Relaxed surfaces of GeCa2O4 (Pbca)

Miller indices refer to the conventional cell with roughly a = 5.2 Å, b = 5.3 Å, c = 11.9 Å. A slab's termination, or an adsorbate's site, needn't be the most stable one. Unless it was free, the lattice is the bulk crystal's, which may come from another functional.

A (001) slab (8 Ca, 4 Ge and 16 O atoms), relaxed in r2SCAN:
28
Lattice="5.2381 0 0 0 5.2464 0 0 0 24.7594" pbc="T T F"
O 2.656 2.778 7.511
O 0.037 5.091 7.511
Ca 5.129 2.683 7.669
Ca 2.51 5.187 7.669
O 3.702 1.083 9.278
O 1.083 1.54 9.278
Ge 5.237 0.003 9.39
Ge 2.618 2.62 9.39
O 4.153 3.711 9.532
O 1.534 4.158 9.532
Ca 2.712 0.026 11.184
Ca 0.093 2.597 11.184
O 5.221 0.142 11.299
O 2.602 2.481 11.299
O 5.221 2.766 13.461
O 2.602 5.104 13.461
Ca 2.712 2.649 13.576
Ca 0.093 5.221 13.576
O 4.153 1.088 15.227
O 1.534 1.535 15.227
Ge 5.237 2.626 15.37
Ge 2.618 5.244 15.37
O 3.702 3.706 15.482
O 1.083 4.163 15.482
Ca 5.129 0.06 17.09
Ca 2.51 2.563 17.09
O 2.656 0.155 17.249
O 0.037 2.468 17.249
